Relaxed structures from a DFT study of the reaction O-H* + SiMe3(NMe2) → O-SiMe3* + HNMe2 (first ligand exchange) on hydroxylated α-Al2O3(0001), with 15.3 bridging OH per nm²

They can include metastable forms and reference structures, such as a clean host or a free molecule. Learned potentials proposed many of the starting structures, and made any amorphous part.

A slab (Al49C5H36NO84Si), relaxed in r2SCAN+rVV10 with the first 35 atoms held:
176
Lattice="12.5758 0 0 -6.2879 10.891 0 0 0 25" pbc="T T F"
Al 0.001 0 6
Al 8.085 1.556 6
Al 3.594 3.112 6
Al -0.897 4.668 6
Al 7.187 6.224 6
Al 2.696 7.78 6
Al -1.796 9.335 6
O 11.002 0.59 6.137
O 1.299 1.069 6.137
O 3.871 1.453 6.137
O 6.511 2.146 6.137
O 9.383 2.625 6.137
O -0.621 3.009 6.137
O 2.019 3.702 6.137
O 4.892 4.181 6.137
O 7.464 4.565 6.137
O -2.472 5.258 6.137
O 0.401 5.737 6.137
O 2.972 6.121 6.137
O 5.612 6.814 6.137
O -4.091 7.293 6.137
O -1.519 7.677 6.137
O 1.121 8.369 6.137
O 3.994 8.848 6.137
O 6.565 9.233 6.137
O -3.37 9.925 6.137
O -0.498 10.404 6.137
O 2.074 10.789 6.137
Al 5.391 1.038 7.002
Al 0.899 2.594 7.002
Al 8.984 4.149 7.002
Al 4.492 5.705 7.002
Al 0.001 7.261 7.002
Al -4.491 8.817 7.002
Al 3.594 10.373 7.002
Al 2.695 0.519 7.281
Al 10.78 2.075 7.281
Al 6.289 3.631 7.281
Al 1.797 5.187 7.281
Al -2.695 6.743 7.28
Al 5.39 8.298 7.282
Al 0.899 9.854 7.281
O 4.275 0.065 8.28
O 6.789 0.559 8.278
O 9.598 0.933 8.28
O -0.216 1.621 8.281
O 2.297 2.114 8.278
O 5.106 2.488 8.279
O 7.869 3.177 8.282
O 10.382 3.67 8.278
O 0.615 4.043 8.278
O 3.377 4.732 8.281
O 5.891 5.226 8.277
O 8.699 5.6 8.278
O -1.115 6.289 8.279
O 1.399 6.783 8.278
O 4.208 7.156 8.28
O 6.97 7.845 8.281
O -3.093 8.339 8.277
O -0.283 8.712 8.277
O 2.479 9.401 8.281
O 4.992 9.894 8.279
O -4.775 10.268 8.279
Al 3.594 3.11 9.149
Al -0.896 4.667 9.148
Al -1.794 9.334 9.148
Al 0 -0.001 9.152
Al 8.087 1.553 9.152
Al 7.187 6.221 9.15
Al 2.696 7.778 9.155
Al 5.388 1.038 9.61
Al 0.896 2.595 9.611
Al 8.981 4.149 9.611
Al 4.487 5.706 9.612
Al -0.001 7.261 9.61
Al -4.495 8.818 9.61
Al 3.59 10.372 9.613
O 8.36 0.12 10.467
O 11.185 0.478 10.47
O 1.111 0.965 10.467
O 3.869 1.676 10.463
O 6.695 2.033 10.469
O 9.197 2.52 10.468
O -0.622 3.231 10.466
O 2.201 3.587 10.469
O 4.708 4.075 10.463
O 7.463 4.788 10.465
O -2.29 5.144 10.466
O 0.213 5.627 10.458
O 2.967 6.343 10.463
O 5.798 6.7 10.467
O 8.298 7.189 10.465
O -1.522 7.902 10.459
O 1.303 8.258 10.469
O 3.805 8.742 10.468
O 6.563 9.456 10.464
O -3.189 9.814 10.467
O -0.685 10.301 10.465
Al 2.694 0.518 11.385
Al 10.78 2.074 11.389
Al 6.291 3.629 11.385
Al 1.795 5.185 11.395
Al -2.694 6.742 11.381
Al 5.389 8.297 11.385
Al 0.899 9.85 11.388
Al 12.553 0.021 11.724
Al 8.062 1.573 11.724
Al 3.575 3.13 11.717
Al -0.916 4.686 11.715
Al 7.165 6.244 11.722
Al 2.669 7.786 11.733
Al -1.822 9.356 11.716
O 6.941 0.44 12.616
H 4.822 0.6 12.646
O 9.605 1.102 12.571
O -0.423 1.543 12.632
O 2.452 1.999 12.615
O 5.115 2.653 12.567
O 7.664 3.097 12.63
O -2.042 3.56 12.614
H 8.42 3.708 12.649
O 0.617 4.22 12.583
O 3.178 4.65 12.614
O 6.047 5.109 12.619
H 3.916 5.281 12.626
O 8.709 5.77 12.57
O -1.311 6.22 12.606
O 1.537 6.663 12.598
H -0.553 6.831 12.612
O 4.223 7.317 12.554
O 6.764 7.765 12.629
O -2.943 8.223 12.609
H 7.517 8.38 12.65
O -0.286 8.887 12.573
O 2.274 9.314 12.632
O 5.139 9.779 12.611
O -4.769 10.436 12.569
O -2.22 10.877 12.627
H 0.329 2.16 12.659
H 3.032 9.924 12.652
H 7.34 0.151 13.441
H 2.866 1.695 13.427
H -1.634 3.273 13.435
H 6.472 4.807 13.426
H -2.538 7.938 13.432
H 5.534 9.487 13.436
H 9.77 1.366 13.475
H 5.283 2.921 13.47
H 0.782 4.548 13.469
H 8.867 6.041 13.474
H 1.763 6.389 13.501
H 4.397 7.529 13.47
H -0.16 9.191 13.472
H -4.604 10.701 13.473
H 1.249 8.496 14.746
H -1.148 5.924 14.827
H 2.475 3.809 14.888
H 3.921 5.734 14.888
N 1.914 5.731 15.505
H 3.315 7.301 15.461
H 0.865 3.903 15.615
C 3.284 6.222 15.632
C 1.887 4.281 15.681
C 0.873 8.444 15.772
H -0.091 8.96 15.82
C -0.991 5.977 15.909
H -1.146 4.983 16.336
H -1.765 6.626 16.33
Si 0.686 6.67 16.339
H 1.567 9.001 16.405
H 3.71 6.023 16.628
H 2.299 3.971 16.655
C 0.923 6.584 18.198
H 1.906 6.956 18.496
H 0.825 5.561 18.57
H 0.175 7.192 18.714

A slab (Al49C5H36NO84Si), relaxed in r2SCAN+rVV10 with the first 35 atoms held:
176
Lattice="12.5758 0 0 -6.2879 10.891 0 0 0 25" pbc="T T F"
Al 0.001 0 6
Al 8.085 1.556 6
Al 3.594 3.112 6
Al -0.897 4.668 6
Al 7.187 6.224 6
Al 2.696 7.78 6
Al -1.796 9.335 6
O 11.002 0.59 6.137
O 1.299 1.069 6.137
O 3.871 1.453 6.137
O 6.511 2.146 6.137
O 9.383 2.625 6.137
O -0.621 3.009 6.137
O 2.019 3.702 6.137
O 4.892 4.181 6.137
O 7.464 4.565 6.137
O -2.472 5.258 6.137
O 0.401 5.737 6.137
O 2.972 6.121 6.137
O 5.612 6.814 6.137
O -4.091 7.293 6.137
O -1.519 7.677 6.137
O 1.121 8.369 6.137
O 3.994 8.848 6.137
O 6.565 9.233 6.137
O -3.37 9.925 6.137
O -0.498 10.404 6.137
O 2.074 10.789 6.137
Al 5.391 1.038 7.002
Al 0.899 2.594 7.002
Al 8.984 4.149 7.002
Al 4.492 5.705 7.002
Al 0.001 7.261 7.002
Al -4.491 8.817 7.002
Al 3.594 10.373 7.002
Al 2.696 0.519 7.28
Al 10.78 2.075 7.281
Al 6.289 3.631 7.281
Al 1.797 5.187 7.281
Al -2.694 6.743 7.28
Al 5.39 8.298 7.281
Al 0.899 9.854 7.281
O 4.276 0.065 8.28
O 6.789 0.559 8.279
O 9.598 0.933 8.279
O -0.216 1.621 8.28
O 2.298 2.114 8.278
O 5.106 2.488 8.279
O 7.869 3.177 8.281
O 10.382 3.671 8.278
O 0.615 4.043 8.277
O 3.377 4.733 8.281
O 5.891 5.227 8.278
O 8.699 5.6 8.279
O -1.116 6.29 8.278
O 1.4 6.783 8.277
O 4.208 7.156 8.28
O 6.97 7.845 8.28
O -3.092 8.338 8.278
O -0.283 8.712 8.278
O 2.479 9.401 8.28
O 4.992 9.894 8.278
O -4.775 10.268 8.279
Al -0.896 4.668 9.148
Al -1.794 9.334 9.149
Al 8.086 1.554 9.151
Al 3.594 3.11 9.151
Al 7.187 6.222 9.15
Al 2.696 7.779 9.154
Al -6.287 10.89 9.15
Al 5.388 1.038 9.611
Al 0.896 2.594 9.61
Al 8.98 4.149 9.611
Al 4.488 5.706 9.612
Al 0 7.261 9.61
Al -4.494 8.817 9.61
Al 3.59 10.372 9.612
O 8.361 0.12 10.467
O 11.185 0.477 10.469
O 1.111 0.964 10.465
O 3.869 1.676 10.462
O 6.695 2.033 10.47
O 9.197 2.52 10.467
O -0.622 3.231 10.465
O 2.201 3.588 10.469
O 4.707 4.075 10.465
O 7.463 4.788 10.465
O -2.291 5.145 10.468
O 0.21 5.627 10.454
O 2.97 6.344 10.464
O 5.797 6.7 10.467
O 8.298 7.188 10.466
O -1.52 7.901 10.463
O 1.305 8.261 10.465
O 3.805 8.745 10.468
O 6.564 9.456 10.463
O -3.187 9.813 10.468
O -0.684 10.3 10.466
Al 2.696 0.518 11.384
Al 10.78 2.073 11.386
Al 6.29 3.629 11.387
Al 1.795 5.184 11.39
Al -2.695 6.742 11.382
Al 5.39 8.297 11.381
Al 0.901 9.85 11.387
Al 12.554 0.021 11.721
Al 8.064 1.575 11.723
Al 3.572 3.134 11.721
Al -0.918 4.687 11.715
Al 7.164 6.244 11.723
Al 2.67 7.787 11.731
Al -1.82 9.356 11.719
O 6.943 0.44 12.615
H 4.821 0.602 12.646
O 9.605 1.1 12.571
O -0.422 1.543 12.628
O 2.451 1.996 12.609
H 0.327 2.161 12.645
O 5.113 2.653 12.568
O 7.663 3.096 12.631
O -2.042 3.556 12.611
O 0.614 4.227 12.585
O 3.165 4.646 12.625
O 6.045 5.109 12.616
O 8.707 5.769 12.571
O -1.315 6.216 12.62
O 1.526 6.664 12.572
H -0.556 6.826 12.622
O 4.221 7.321 12.563
O 6.765 7.766 12.628
O -2.943 8.223 12.609
H 7.518 8.381 12.648
O -0.282 8.885 12.576
O 2.272 9.312 12.638
O 5.143 9.778 12.612
O -4.769 10.437 12.57
O -2.219 10.877 12.628
H 8.418 3.708 12.655
H 3.903 5.277 12.664
H 3.029 9.923 12.657
H 7.354 0.154 13.434
H 2.857 1.702 13.428
H -1.631 3.267 13.43
H 6.455 4.82 13.435
H -2.538 7.933 13.43
H 5.553 9.49 13.431
H 9.772 1.372 13.473
H 5.274 2.92 13.473
H 0.78 4.595 13.458
H 8.863 6.041 13.475
H 1.687 6.383 13.484
H 4.399 7.6 13.46
H -0.137 9.186 13.472
H -4.609 10.711 13.472
H 1.274 2.919 14.653
H -1.346 5.155 14.783
H 3.413 6.632 15.01
H 1.458 7.997 14.958
H -0.114 7.326 15.406
H 3.325 4.947 15.487
N 1.481 5.958 15.483
C 0.95 7.312 15.647
C 1.269 3.032 15.739
C 2.926 5.938 15.7
C -1.217 4.876 15.834
H -1.762 3.945 16.015
H 2.291 2.885 16.099
H 0.658 2.224 16.155
Si 0.584 4.678 16.293
H -1.694 5.649 16.442
H 3.206 6.234 16.723
H 1.086 7.699 16.67
C 0.772 4.813 18.153
H 1.812 4.689 18.463
H 0.425 5.779 18.527
H 0.188 4.039 18.658

A slab (Al49C5H36NO84Si), relaxed in r2SCAN+rVV10 with the first 35 atoms held:
176
Lattice="12.5758 0 0 -6.2879 10.891 0 0 0 25" pbc="T T F"
Al 0.001 0 6
Al 8.085 1.556 6
Al 3.594 3.112 6
Al -0.897 4.668 6
Al 7.187 6.224 6
Al 2.696 7.78 6
Al -1.796 9.335 6
O 11.002 0.59 6.137
O 1.299 1.069 6.137
O 3.871 1.453 6.137
O 6.511 2.146 6.137
O 9.383 2.625 6.137
O -0.621 3.009 6.137
O 2.019 3.702 6.137
O 4.892 4.181 6.137
O 7.464 4.565 6.137
O -2.472 5.258 6.137
O 0.401 5.737 6.137
O 2.972 6.121 6.137
O 5.612 6.814 6.137
O -4.091 7.293 6.137
O -1.519 7.677 6.137
O 1.121 8.369 6.137
O 3.994 8.848 6.137
O 6.565 9.233 6.137
O -3.37 9.925 6.137
O -0.498 10.404 6.137
O 2.074 10.789 6.137
Al 5.391 1.038 7.002
Al 0.899 2.594 7.002
Al 8.984 4.149 7.002
Al 4.492 5.705 7.002
Al 0.001 7.261 7.002
Al -4.491 8.817 7.002
Al 3.594 10.373 7.002
Al 2.696 0.519 7.281
Al 10.78 2.075 7.281
Al 6.288 3.631 7.281
Al 1.797 5.187 7.281
Al -2.694 6.743 7.28
Al 5.39 8.298 7.281
Al 0.899 9.854 7.281
O 4.275 0.065 8.28
O 6.789 0.559 8.278
O 9.598 0.933 8.279
O -0.216 1.621 8.281
O 2.297 2.114 8.278
O 5.106 2.488 8.279
O 7.868 3.177 8.281
O 10.382 3.671 8.278
O 0.615 4.043 8.277
O 3.376 4.733 8.281
O 5.891 5.227 8.278
O 8.699 5.6 8.279
O -1.116 6.29 8.278
O 1.399 6.783 8.277
O 4.208 7.157 8.28
O 6.97 7.845 8.281
O -3.093 8.339 8.278
O -0.283 8.713 8.278
O 2.479 9.401 8.281
O 4.992 9.894 8.279
O -4.775 10.268 8.279
Al -0.896 4.668 9.148
Al -1.794 9.334 9.15
Al 8.086 1.554 9.151
Al 3.594 3.11 9.151
Al 7.187 6.222 9.15
Al 2.696 7.779 9.154
Al -6.287 10.89 9.151
Al 5.387 1.039 9.611
Al 0.896 2.594 9.611
Al 8.98 4.15 9.611
Al 4.487 5.706 9.612
Al -0.001 7.261 9.61
Al -4.494 8.818 9.611
Al 3.591 10.372 9.612
O 8.361 0.12 10.466
O 11.185 0.477 10.469
O 1.111 0.964 10.466
O 3.869 1.677 10.463
O 6.695 2.033 10.468
O 9.196 2.52 10.466
O -0.621 3.231 10.466
O 2.2 3.587 10.469
O 4.707 4.075 10.464
O 7.462 4.788 10.464
O -2.29 5.145 10.467
O 0.21 5.626 10.453
O 2.97 6.344 10.464
O 5.796 6.701 10.468
O 8.298 7.188 10.466
O -1.52 7.902 10.463
O 1.305 8.261 10.465
O 3.806 8.744 10.469
O 6.563 9.456 10.464
O -3.188 9.814 10.468
O -0.684 10.301 10.466
Al 2.695 0.519 11.386
Al 10.78 2.074 11.386
Al 6.29 3.63 11.385
Al 1.794 5.183 11.389
Al -2.694 6.742 11.383
Al 5.39 8.297 11.385
Al 0.9 9.85 11.386
Al 12.553 0.021 11.722
Al 8.063 1.575 11.722
Al 3.573 3.135 11.722
Al -0.917 4.686 11.715
Al 7.164 6.244 11.722
Al 2.67 7.788 11.731
Al -1.82 9.357 11.72
O 6.943 0.44 12.614
H 4.82 0.604 12.647
O 9.604 1.1 12.57
O -0.423 1.543 12.628
O 2.45 1.998 12.612
H 0.327 2.161 12.647
O 5.115 2.653 12.566
O 7.663 3.096 12.63
O -2.042 3.556 12.611
O 0.614 4.23 12.589
O 3.166 4.649 12.622
O 6.044 5.109 12.613
O 8.707 5.769 12.57
O -1.315 6.217 12.616
O 1.523 6.665 12.569
H -0.556 6.827 12.621
O 4.218 7.322 12.568
O 6.764 7.765 12.629
O -2.944 8.223 12.609
H 7.518 8.38 12.649
O -0.282 8.885 12.576
O 2.271 9.313 12.638
O 5.142 9.778 12.613
O -4.77 10.437 12.571
O -2.219 10.878 12.629
H 8.417 3.71 12.652
H 3.904 5.28 12.659
H 3.027 9.924 12.656
H 7.353 0.155 13.433
H 2.858 1.705 13.431
H -1.631 3.267 13.43
H 6.452 4.819 13.433
H -2.542 7.936 13.432
H 5.55 9.491 13.434
H 9.77 1.374 13.472
H 5.291 2.921 13.467
H 0.781 4.595 13.464
H 8.862 6.036 13.476
H 1.686 6.374 13.474
H 4.387 7.6 13.468
H -0.136 9.188 13.472
H -4.609 10.71 13.474
H 1.145 2.865 14.719
H -1.484 5.204 14.725
H 3.359 6.378 15.018
H 1.489 7.904 14.963
H -0.13 7.328 15.367
N 1.372 5.862 15.483
H 3.139 4.724 15.557
C 0.925 7.248 15.636
C 2.809 5.749 15.725
C 0.982 2.959 15.794
C -1.396 4.945 15.785
H -1.997 4.051 15.975
H 0.241 2.207 16.082
H 1.913 2.706 16.307
Si 0.377 4.655 16.293
H -1.841 5.759 16.364
H 3.092 6.06 16.743
H 1.058 7.625 16.662
C 0.518 4.818 18.156
H 1.541 4.657 18.503
H 0.199 5.805 18.499
H -0.116 4.08 18.655

A slab (Al49C5H36NO84Si), relaxed in r2SCAN+rVV10 with the first 35 atoms held:
176
Lattice="12.5758 0 0 -6.2879 10.891 0 0 0 25" pbc="T T F"
Al 0.001 0 6
Al 8.085 1.556 6
Al 3.594 3.112 6
Al -0.897 4.668 6
Al 7.187 6.224 6
Al 2.696 7.78 6
Al -1.796 9.335 6
O 11.002 0.59 6.137
O 1.299 1.069 6.137
O 3.871 1.453 6.137
O 6.511 2.146 6.137
O 9.383 2.625 6.137
O -0.621 3.009 6.137
O 2.019 3.702 6.137
O 4.892 4.181 6.137
O 7.464 4.565 6.137
O -2.472 5.258 6.137
O 0.401 5.737 6.137
O 2.972 6.121 6.137
O 5.612 6.814 6.137
O -4.091 7.293 6.137
O -1.519 7.677 6.137
O 1.121 8.369 6.137
O 3.994 8.848 6.137
O 6.565 9.233 6.137
O -3.37 9.925 6.137
O -0.498 10.404 6.137
O 2.074 10.788 6.137
Al 5.39 1.038 7.002
Al 0.899 2.594 7.002
Al 8.984 4.149 7.002
Al 4.492 5.705 7.002
Al 0.001 7.261 7.002
Al -4.49 8.817 7.002
Al 3.594 10.373 7.002
Al 2.696 0.519 7.281
Al 10.78 2.075 7.281
Al 6.289 3.631 7.281
Al 1.798 5.187 7.281
Al -2.694 6.742 7.282
Al 5.391 8.298 7.281
Al 0.899 9.854 7.28
O 4.275 0.065 8.281
O 6.789 0.559 8.278
O 9.598 0.933 8.278
O -0.216 1.622 8.281
O 2.298 2.115 8.278
O 5.106 2.488 8.277
O 7.868 3.177 8.281
O 10.382 3.671 8.278
O 0.615 4.045 8.279
O 3.376 4.734 8.279
O 5.891 5.228 8.278
O 8.699 5.6 8.28
O -1.114 6.289 8.281
O 1.399 6.783 8.279
O 4.208 7.157 8.278
O 6.97 7.845 8.282
O -3.092 8.338 8.279
O -0.284 8.712 8.279
O 2.479 9.401 8.279
O 4.993 9.895 8.278
O -4.774 10.268 8.279
Al 8.085 1.555 9.149
Al 3.595 3.112 9.15
Al 2.697 7.779 9.148
Al -0.897 4.666 9.151
Al 7.187 6.223 9.155
Al -1.796 9.333 9.152
Al -6.285 10.89 9.15
Al 5.388 1.038 9.611
Al 0.897 2.594 9.611
Al 8.978 4.151 9.612
Al 4.49 5.705 9.611
Al -0.003 7.262 9.611
Al -4.494 8.816 9.613
Al 3.592 10.374 9.61
O 8.361 0.121 10.461
O 11.187 0.478 10.467
O 1.112 0.963 10.464
O 3.871 1.674 10.465
O 6.693 2.032 10.468
O 9.199 2.519 10.463
O -0.621 3.233 10.465
O 2.202 3.588 10.468
O 4.702 4.071 10.456
O 7.459 4.788 10.465
O -2.288 5.145 10.47
O 0.215 5.633 10.468
O 2.972 6.346 10.464
O 5.794 6.703 10.469
O 8.297 7.187 10.47
O -1.522 7.9 10.465
O 1.304 8.258 10.466
O 3.807 8.747 10.464
O 6.564 9.456 10.465
O -3.186 9.813 10.47
O -0.685 10.299 10.466
Al 2.696 0.517 11.386
Al 10.782 2.074 11.383
Al 6.283 3.626 11.392
Al 1.799 5.184 11.385
Al -2.696 6.741 11.388
Al 5.391 8.297 11.386
Al 0.898 9.854 11.382
Al 12.556 0.021 11.721
Al 8.065 1.577 11.718
Al 3.579 3.126 11.719
Al -0.92 4.688 11.723
Al 7.16 6.235 11.732
Al 2.67 7.801 11.716
Al -1.818 9.358 11.725
O 6.943 0.442 12.61
O 9.607 1.095 12.563
O -0.422 1.542 12.628
O 2.445 1.998 12.603
O 5.11 2.672 12.591
O 7.669 3.1 12.614
O -2.042 3.553 12.613
H 8.413 3.725 12.625
O 0.622 4.215 12.577
O 3.176 4.657 12.617
O 6.014 5.113 12.584
H 3.94 5.261 12.618
O 8.707 5.764 12.568
O -1.32 6.209 12.63
O 1.554 6.666 12.614
H -0.568 6.825 12.649
O 4.208 7.343 12.58
O 6.764 7.762 12.634
O -2.942 8.223 12.613
O -0.275 8.878 12.567
O 2.272 9.323 12.626
O 5.148 9.78 12.616
H 3.024 9.94 12.643
O -4.768 10.435 12.569
O -2.218 10.879 12.633
H 4.817 0.61 12.662
H 0.333 2.155 12.653
H 7.521 8.372 12.652
H 7.35 0.136 13.424
H 2.838 1.713 13.431
H -1.636 3.26 13.432
H 1.971 6.381 13.432
H -2.543 7.933 13.437
H 5.565 9.491 13.431
H 9.794 1.34 13.468
H 5.28 3.009 13.48
H 0.767 4.508 13.476
H 6.244 4.812 13.469
H 8.865 6.017 13.477
H 4.332 7.692 13.462
H -0.105 9.134 13.473
H -4.601 10.703 13.472
H 2.902 3.455 14.697
H 4.381 6.091 14.743
H 7.132 2.008 14.869
H 7.982 4.182 14.926
H 5.502 1.626 15.422
N 6.023 3.673 15.469
H 6.995 5.548 15.478
C 6.37 2.259 15.613
C 7.221 4.493 15.649
C 3.121 3.22 15.742
H 3.272 2.143 15.846
C 4.314 6.011 15.83
H 3.316 6.339 16.136
H 2.239 3.479 16.335
Si 4.583 4.228 16.309
H 5.036 6.698 16.276
H 6.762 2.023 16.614
H 7.653 4.394 16.657
C 4.792 4.068 18.166
H 4.927 3.025 18.465
H 5.657 4.631 18.525
H 3.913 4.447 18.692

A slab (Al49C3H29O84Si), relaxed in r2SCAN+rVV10 with the first 35 atoms held:
166
Lattice="12.5758 0 0 -6.2879 10.891 0 0 0 25" pbc="T T F"
Al 0.001 0 6
Al 8.085 1.556 6
Al 3.594 3.112 6
Al -0.897 4.668 6
Al 7.187 6.224 6
Al 2.696 7.78 6
Al -1.796 9.335 6
O 11.002 0.59 6.137
O 1.299 1.069 6.137
O 3.871 1.453 6.137
O 6.511 2.146 6.137
O 9.383 2.625 6.137
O -0.621 3.009 6.137
O 2.019 3.702 6.137
O 4.892 4.181 6.137
O 7.464 4.565 6.137
O -2.472 5.258 6.137
O 0.401 5.737 6.137
O 2.972 6.121 6.137
O 5.612 6.814 6.137
O -4.091 7.293 6.137
O -1.519 7.677 6.137
O 1.121 8.369 6.137
O 3.994 8.848 6.137
O 6.565 9.233 6.137
O -3.37 9.925 6.137
O -0.498 10.404 6.137
O 2.074 10.789 6.137
Al 5.391 1.038 7.002
Al 0.899 2.594 7.002
Al 8.984 4.149 7.002
Al 4.492 5.705 7.002
Al 0.001 7.261 7.002
Al -4.491 8.817 7.002
Al 3.594 10.373 7.002
Al 2.695 0.519 7.279
Al 10.78 2.075 7.28
Al 6.289 3.631 7.28
Al 1.798 5.188 7.283
Al -2.694 6.742 7.28
Al 5.39 8.298 7.282
Al 0.9 9.854 7.28
O 4.276 0.065 8.276
O 6.79 0.56 8.276
O 9.598 0.933 8.278
O -0.215 1.622 8.278
O 2.298 2.115 8.276
O 5.107 2.488 8.278
O 7.869 3.177 8.28
O 10.381 3.672 8.276
O 0.617 4.047 8.28
O 3.376 4.736 8.285
O 5.89 5.225 8.273
O 8.7 5.601 8.278
O -1.111 6.287 8.282
O 1.401 6.784 8.284
O 4.202 7.153 8.289
O 6.971 7.845 8.277
O -3.091 8.338 8.275
O -0.28 8.711 8.279
O 2.475 9.401 8.282
O 4.992 9.894 8.277
O -4.774 10.269 8.277
Al 0.002 0.001 9.149
Al 8.087 1.555 9.15
Al 3.595 3.11 9.148
Al -0.896 4.664 9.149
Al 7.184 6.221 9.147
Al -1.792 9.334 9.144
Al 2.692 7.783 9.166
Al 5.391 1.038 9.608
Al 0.899 2.596 9.611
Al 8.982 4.15 9.609
Al 4.483 5.706 9.617
Al 0.001 7.259 9.615
Al -4.492 8.818 9.606
Al 3.591 10.372 9.611
O 8.362 0.12 10.464
O 11.187 0.479 10.465
O 1.113 0.966 10.465
O 3.872 1.672 10.461
O 6.698 2.032 10.466
O 9.198 2.521 10.464
O -0.627 3.235 10.45
O 2.212 3.584 10.463
O 4.711 4.075 10.463
O 7.465 4.787 10.462
O -2.285 5.147 10.466
O 0.225 5.643 10.488
O 2.949 6.338 10.499
O 5.804 6.699 10.452
O 8.299 7.188 10.46
O -1.524 7.898 10.456
O 1.305 8.246 10.49
O 3.8 8.742 10.46
O 6.565 9.459 10.456
O -3.187 9.815 10.461
O -0.682 10.3 10.456
Al 2.695 0.516 11.384
Al 10.783 2.077 11.381
Al 6.295 3.629 11.383
Al 1.808 5.168 11.419
Al -2.699 6.742 11.38
Al 5.394 8.301 11.367
Al 0.904 9.852 11.384
Al 12.553 0.02 11.722
Al 8.065 1.575 11.722
Al 3.583 3.119 11.714
Al -0.918 4.693 11.716
Al 7.163 6.246 11.717
Al -1.82 9.357 11.706
Al 2.675 7.781 11.758
O 0.629 4.204 12.52
O 4.259 7.317 12.502
O -0.279 8.88 12.542
O 6.942 0.439 12.61
H 4.825 0.597 12.645
O 9.609 1.105 12.566
O -0.42 1.547 12.622
O 2.453 1.997 12.613
H 0.339 2.154 12.63
O 5.123 2.648 12.563
O 7.667 3.098 12.627
O -2.037 3.562 12.61
H 8.422 3.71 12.647
O 3.184 4.631 12.623
O 6.046 5.11 12.615
H 3.926 5.258 12.643
O 8.706 5.769 12.564
O -1.32 6.217 12.627
H -0.598 6.867 12.612
O 6.77 7.77 12.618
O -2.945 8.227 12.599
H 7.525 8.381 12.641
O 2.281 9.32 12.636
O 5.139 9.781 12.601
O -4.768 10.436 12.563
O -2.216 10.873 12.623
H 3.042 9.926 12.651
O 1.628 6.682 12.819
H 7.338 0.154 13.437
H 2.858 1.7 13.431
H -1.64 3.268 13.433
H 0.824 4.331 13.446
H 6.463 4.814 13.427
H 4.483 7.436 13.422
H -2.568 7.955 13.438
H -0.158 9.159 13.449
H 5.517 9.475 13.428
H 9.775 1.363 13.472
H 5.284 2.914 13.468
H 8.869 6.034 13.469
H -4.603 10.687 13.471
Si 1.653 6.678 14.468
H -0.563 7.77 14.945
H 1.798 4.204 15.006
H 4.094 6.364 15.015
H 3.643 8.096 15.034
H 0.109 4.783 15.147
H 0.779 8.944 15.084
C 1.162 5.049 15.284
C 3.308 7.081 15.265
C 0.473 7.91 15.259
H 3.168 7.038 16.349
H 0.505 7.754 16.342
H 1.298 5.201 16.359
